Relaxed surfaces of BaRuO3 (R-3m)

Miller indices refer to the conventional cell with roughly a = 5.8 Å, c = 21.6 Å. A slab's termination, or an adsorbate's site, needn't be the most stable one. Unless it was free, the lattice is the bulk crystal's, which may come from another functional.

A (10-11) slab with OH added as an adsorbate (6 Ba, 1 H, 19 O and 6 Ru atoms, net moment 0.9 μB), relaxed in RPBE with the first 17 atoms held:
32
Lattice="5.8682 0 0 -2.9341 7.5368 0 0 0 24.6071" pbc="T T F"
O 2.934 0.235 6.785
Ba 2.934 7.385 6.96
O 0 2.697 7.866
Ba 2.934 2.747 7.928
O -1.386 5.446 8.07
O 1.386 5.446 8.07
Ru 0 6.854 8.5
O 1.467 0.572 9.126
O 4.401 0.572 9.126
Ru 0 4.34 9.126
Ru 0 1.838 9.703
O 1.354 3.263 10.176
O 4.514 3.263 10.176
O 0 5.944 10.36
Ba 2.934 5.897 10.505
O 0 1.143 11.602
Ba 2.934 1.143 11.602
Ba 0.006 3.975 12.808
O 2.95 4.079 12.789
O -1.553 6.697 13.123
O 1.566 6.683 13.127
Ru 0.001 0.581 13.551
O 1.498 1.844 13.95
O 4.364 1.803 13.983
Ru 2.945 5.573 14.137
Ru 2.939 3.082 14.58
O -1.595 4.478 15.073
O 1.614 4.493 15.096
O 2.951 7.187 15.324
Ba 0.016 7.188 15.445
O 2.931 2.14 16.399
H 2.208 2.551 16.902

A (10-11) slab with N added as an adsorbate (6 Ba, 1 N, 18 O and 6 Ru atoms, net moment 0.7 μB), relaxed in RPBE with the first 17 atoms held:
31
Lattice="5.8682 0 0 -2.9341 7.5368 0 0 0 24.6071" pbc="T T F"
O 2.934 0.235 6.785
Ba 2.934 7.385 6.96
O 0 2.697 7.866
Ba 2.934 2.747 7.928
O -1.386 5.446 8.07
O 1.386 5.446 8.07
Ru 0 6.854 8.5
O 1.467 0.572 9.126
O 4.401 0.572 9.126
Ru 0 4.34 9.126
Ru 0 1.838 9.703
O 1.354 3.263 10.176
O 4.514 3.263 10.176
O 0 5.944 10.36
Ba 2.934 5.897 10.505
O 0 1.143 11.602
Ba 2.934 1.143 11.602
O 2.928 4.295 12.638
Ba -0.004 3.888 12.709
O -1.498 6.72 13.16
O 1.488 6.721 13.161
Ru -0.003 0.548 13.59
O 1.546 1.873 13.871
O 4.314 1.871 13.871
Ru 2.928 5.61 14.02
Ru 2.93 2.877 14.975
O -1.67 4.455 15.016
O 1.659 4.454 15.017
O 2.932 7.206 15.349
Ba -0.005 6.815 15.408
N 2.929 2.161 16.437

A (10-11) slab (6 Ba, 18 O and 6 Ru atoms, net moment 0.1 μB), relaxed in RPBE with the first 15 atoms held:
30
Lattice="5.8682 0 0 -2.9341 7.5368 0 0 0 24.6071" pbc="T T F"
O 2.934 0.235 6.785
Ba 2.934 7.385 6.96
O 0 2.697 7.866
Ba 2.934 2.747 7.928
O -1.386 5.446 8.07
O 1.386 5.446 8.07
Ru 0 6.854 8.5
O 1.467 0.572 9.126
O 4.401 0.572 9.126
Ru 0 4.34 9.126
Ru 0 1.838 9.703
O 1.354 3.263 10.176
O 4.514 3.263 10.176
O 0 5.944 10.36
Ba 2.934 5.897 10.505
Ba 2.934 0.916 11.62
O 0 1.144 11.647
Ba 0 3.761 12.685
O 2.934 3.82 12.749
O -1.565 6.562 13.061
O 1.565 6.562 13.061
Ru 0 0.442 13.619
Ru 2.934 5.411 14.065
O 1.539 1.57 14.204
O 4.329 1.57 14.204
Ru 2.934 2.926 14.471
O -1.569 4.321 14.983
O 1.569 4.321 14.983
Ba 0 6.717 15.285
O 2.934 6.953 15.335

A (10-11) slab (6 Ba, 18 O and 6 Ru atoms, net moment 0.1 μB), relaxed in RPBE with the first 15 atoms held:
30
Lattice="5.8682 0 0 -2.9341 7.5368 0 0 0 24.6071" pbc="T T F"
Ba 0 6.829 6.842
O 2.934 7.039 6.781
O -1.574 4.38 7.059
O 1.574 4.38 7.059
Ru 2.934 2.976 7.57
O 1.537 1.616 7.926
O 4.331 1.616 7.926
Ru 2.934 5.465 7.997
Ru 0 0.474 8.537
O -1.58 6.56 9.08
O 1.58 6.56 9.08
O 2.934 3.88 9.264
Ba 0 3.926 9.409
O 0 1.143 10.505
Ba 2.934 1.143 10.505
Ba 2.934 5.955 11.537
O 0 5.878 11.792
O 1.348 3.304 12.011
O 4.52 3.304 12.011
Ru 0 1.867 12.405
O 1.454 0.512 12.883
O 4.414 0.512 12.883
Ru 0 4.366 13.104
Ru 0 6.877 13.605
O -1.372 5.484 14.139
O 1.372 5.484 14.139
Ba 2.934 2.818 14.196
O 0 2.647 14.277
Ba 2.934 7.438 15.137
O 2.934 0.333 15.276

A (10-11) slab with H added as an adsorbate (12 Ba, 1 H, 36 O and 12 Ru atoms, net moment 2.1 μB), relaxed in RPBE with the first 30 atoms held:
61
Lattice="2.9341 7.5368 0 -8.8023 7.5368 0 0 0 24.6071" pbc="T T F"
Ba -5.868 6.829 6.842
Ba 0 6.829 6.842
O -2.934 7.039 6.781
O -5.868 14.576 6.781
O -4.294 4.38 7.059
O -1.574 4.38 7.059
O 1.574 4.38 7.059
O -4.508 11.917 7.059
Ru -2.934 2.976 7.57
Ru -5.868 10.513 7.57
O -1.537 1.616 7.926
O -7.265 9.153 7.926
O -4.471 9.153 7.926
O -1.397 9.153 7.926
Ru -2.934 5.465 7.997
Ru -5.868 13.002 7.997
Ru 0 0.474 8.537
Ru -2.934 8.011 8.537
O -7.448 6.56 9.08
O -4.288 6.56 9.08
O -1.58 6.56 9.08
O 1.58 6.56 9.08
O -2.934 3.88 9.264
O -5.868 11.417 9.264
Ba 0 3.926 9.409
Ba -2.934 11.463 9.409
O 0 1.143 10.505
Ba -5.868 8.68 10.505
O -2.934 8.68 10.505
Ba 0 8.68 10.505
Ba -2.94 5.938 11.514
Ba -5.865 13.484 11.519
O -5.877 5.85 11.761
O 0.003 5.911 11.805
O -1.367 3.32 11.998
O -7.452 10.839 11.987
O -4.282 10.81 11.988
O -1.567 10.836 12.003
Ru -0.011 1.875 12.412
Ru -2.92 9.387 12.41
O -7.359 8.044 12.86
O -4.37 8.025 12.861
O -1.455 8.112 12.976
O 1.449 8.13 12.975
Ru 0.004 4.351 13.112
Ru -2.939 11.885 13.088
Ru -5.869 6.851 13.563
Ru -0.001 6.854 13.574
O -4.488 5.451 14.116
O 1.358 5.474 14.148
O -4.323 12.996 14.103
Ba -2.924 2.878 14.174
O -1.354 5.461 14.16
Ba -5.872 10.377 14.178
O 0.019 2.646 14.313
O -2.948 10.19 14.292
Ba -8.671 7.467 15.106
Ba -3.071 7.46 15.111
O -5.864 7.87 15.251
O -0.002 7.844 15.55
H -0.005 7.091 16.163

A (10-11) slab with CO added as an adsorbate (12 Ba, 1 C, 37 O and 12 Ru atoms, net moment 0.1 μB), relaxed in RPBE with the first 30 atoms held:
62
Lattice="2.9341 7.5368 0 -8.8023 7.5368 0 0 0 24.6071" pbc="T T F"
O -5.868 7.772 6.785
O 0 7.772 6.785
Ba -2.934 7.385 6.96
Ba -5.868 14.922 6.96
Ba -2.934 2.747 7.928
O 0 2.697 7.866
O -2.934 10.233 7.866
Ba -5.868 10.283 7.928
O -4.482 5.446 8.07
O -1.386 5.446 8.07
O 1.386 5.446 8.07
O -4.32 12.983 8.07
Ru -5.868 6.854 8.5
Ru 0 6.854 8.5
Ru 0 4.34 9.126
O -7.335 8.109 9.126
O -4.401 8.109 9.126
O -1.467 8.109 9.126
O 1.467 8.109 9.126
Ru -2.934 11.877 9.126
Ru 0 1.838 9.703
Ru -2.934 9.374 9.703
O -1.354 3.263 10.176
O -7.448 10.8 10.176
O -4.288 10.8 10.176
O -1.58 10.8 10.176
O -5.868 5.944 10.36
O 0 5.944 10.36
Ba -2.934 5.897 10.505
Ba -5.868 13.434 10.505
O -0.046 1.081 11.588
Ba 0.003 8.494 11.625
O -2.891 8.649 11.6
Ba -5.871 8.559 11.666
Ba 0.066 3.883 12.711
Ba -3.021 11.378 12.703
O -2.946 3.941 12.763
O -5.874 11.617 12.823
O -4.317 6.647 13.089
O -1.553 6.598 13.1
O 1.481 6.638 13.137
O -7.372 6.677 13.13
Ru -0.003 0.506 13.594
Ru -2.932 8.046 13.587
O -7.373 9.377 13.858
O -4.391 9.363 13.88
O -1.516 1.693 14.115
Ru -2.953 5.51 14.082
Ru -5.87 13.131 14.102
O -1.384 9.179 14.157
Ru -2.94 3.001 14.457
Ru -5.884 10.48 14.719
O -4.308 4.385 14.99
O -1.598 4.408 15.007
O 1.629 4.511 15.086
O -4.568 12.033 15.08
O -2.976 7.084 15.333
Ba -5.858 6.651 15.437
Ba -0.04 6.755 15.356
O -5.818 14.71 15.362
C -5.891 9.754 16.386
O -5.888 9.234 17.449

A (10-11) slab (12 Ba, 36 O and 12 Ru atoms, net moment 0.1 μB), relaxed in RPBE with the first 30 atoms held:
60
Lattice="2.9341 7.5368 0 -8.8023 7.5368 0 0 0 24.6071" pbc="T T F"
O -5.868 7.772 6.785
O 0 7.772 6.785
Ba -2.934 7.385 6.96
Ba -5.868 14.922 6.96
Ba -2.934 2.747 7.928
O 0 2.697 7.866
O -2.934 10.233 7.866
Ba -5.868 10.283 7.928
O -4.482 5.446 8.07
O -1.386 5.446 8.07
O 1.386 5.446 8.07
O -4.32 12.983 8.07
Ru -5.868 6.854 8.5
Ru 0 6.854 8.5
Ru 0 4.34 9.126
O -7.335 8.109 9.126
O -4.401 8.109 9.126
O -1.467 8.109 9.126
O 1.467 8.109 9.126
Ru -2.934 11.877 9.126
Ru 0 1.838 9.703
Ru -2.934 9.374 9.703
O -1.354 3.263 10.176
O -7.448 10.8 10.176
O -4.288 10.8 10.176
O -1.58 10.8 10.176
O -5.868 5.944 10.36
O 0 5.944 10.36
Ba -2.934 5.897 10.505
Ba -5.868 13.434 10.505
O 0.001 1.146 11.647
Ba -5.869 8.456 11.619
Ba 0 8.456 11.619
O -2.934 8.681 11.646
O -2.934 3.826 12.748
Ba 0 3.766 12.683
Ba -2.933 11.303 12.685
O -5.867 11.362 12.748
O -7.432 6.566 13.061
O -4.303 6.565 13.061
O -1.563 6.566 13.06
O 1.566 6.566 13.061
Ru 0.001 0.447 13.619
Ru -2.933 7.983 13.616
Ru -2.932 5.416 14.065
Ru -5.867 12.952 14.065
O -1.538 1.574 14.203
O -7.263 9.112 14.203
O -4.473 9.111 14.2
O -1.395 9.112 14.199
Ru -2.932 2.931 14.471
Ru -5.867 10.468 14.471
O -4.296 4.325 14.983
O -1.567 4.326 14.982
O 1.571 4.326 14.983
O -4.502 11.862 14.982
Ba -5.867 6.724 15.284
Ba 0.001 6.723 15.284
O -2.932 6.96 15.333
O -5.867 14.495 15.334
